Computed properties of FePt6Pd (I4/mmm)

This crystal was derived from FePt6Cu (Fm-3m; itself a constructed crystal) by replacing Cu by Pd.

Method
VASP relaxed the cell in PBEsol, with PBE PAW potentials (Fe, Pd, Pt), a 500 eV cutoff, Gaussian smearing of 0.1 eV. That geometry also served for r2SCAN (VASP). A copy was also relaxed with the machine-learned potential MACE-MPA-0.

Computing times, on virtual CPUs of a shared AMD EPYC server
Method | k-points | One run
PBEsol (VASP) | 6×6×4 | not given
r2SCAN (VASP) | 6×6×4 | not given
MACE-MPA-0 | n/a | under 1 s on 1 CPU
PBEsol+DMFT (w2dynamics) | 8×8×8 | 11 min on 8 CPUs
One run is the wall time to compute the 16-atom cell from scratch, at fixed geometry with those k-points, plus any analysis of its bands, orbitals and charges, which differs between methods. DMFT's k-points and times are for primitive cells, which can have fewer atoms, and one run covers its bands and all the iterations of its loop.

To within 0.02 Å, the relaxed crystal has the higher symmetry Fm-3m. In a test of crystals so near a higher symmetry, about one in twenty had stopped over 1 meV per atom short of its minimum. The density of states is a broadened average over interpolated bands, and can be 20% or more from the value at the Fermi level itself. Bulk FePt6Pd was computed with one antiparallel order, which can lower its symmetry. At its relaxed geometry under PBEsol, the parallel order ends about 45 meV per magnetic atom higher, and no other order was tried.

Properties
Method | Formation energy (eV/atom) | Volume per atom (Å³) | Bulk modulus (GPa) | Density of states within 0.4 eV of E_F (states/eV per atom)
PBEsol | −0.098 | 14.59 | n/a | 1.26
MACE-MPA-0 | −0.116 | 15.28 | 236 | n/a
r2SCAN | n/a | n/a | n/a | 1.13

It has no band gap in PBEsol, and the states at the Fermi level are mainly Pt d. Dynamical mean-field theory (PBEsol+DMFT in w2dynamics; U = 6.6 eV and J = 0.82 eV on Fe d; U = 5.1 eV and J = 0.7 eV on Pd d) describes the paramagnet at 600 K. Such results depend on U and J. The paramagnet is a metal whose carriers scatter strongly off the large moments of Fe, so no mass enhancement is given. It has unscreened d moments of up to 3.1 μB.

Stability
At 0 K, MACE-MPA-0 finds no imaginary vibration in a supercell of 64 atoms.

Structure
The crystal is tetragonal (I4/mmm). Its 16-atom cell in extended XYZ format, in Å:
16
Lattice="0 3.8809 -3.8809 0 -3.8809 -3.8809 -7.7486 0 0" pbc="T T T"
Fe 0 0 0
Fe -3.874 0 -3.881
Pd -3.874 0 0
Pd 0 0 -3.881
Pt 0 -1.94 -1.94
Pt -5.811 0 -1.94
Pt -3.874 -1.94 -1.94
Pt -5.811 0 -5.821
Pt -5.811 1.94 -3.881
Pt -5.811 -1.94 -3.881
Pt -3.874 1.94 -1.94
Pt -1.937 0 -5.821
Pt 0 1.94 -1.94
Pt -1.937 0 -1.94
Pt -1.937 -1.94 -3.881
Pt -1.937 1.94 -3.881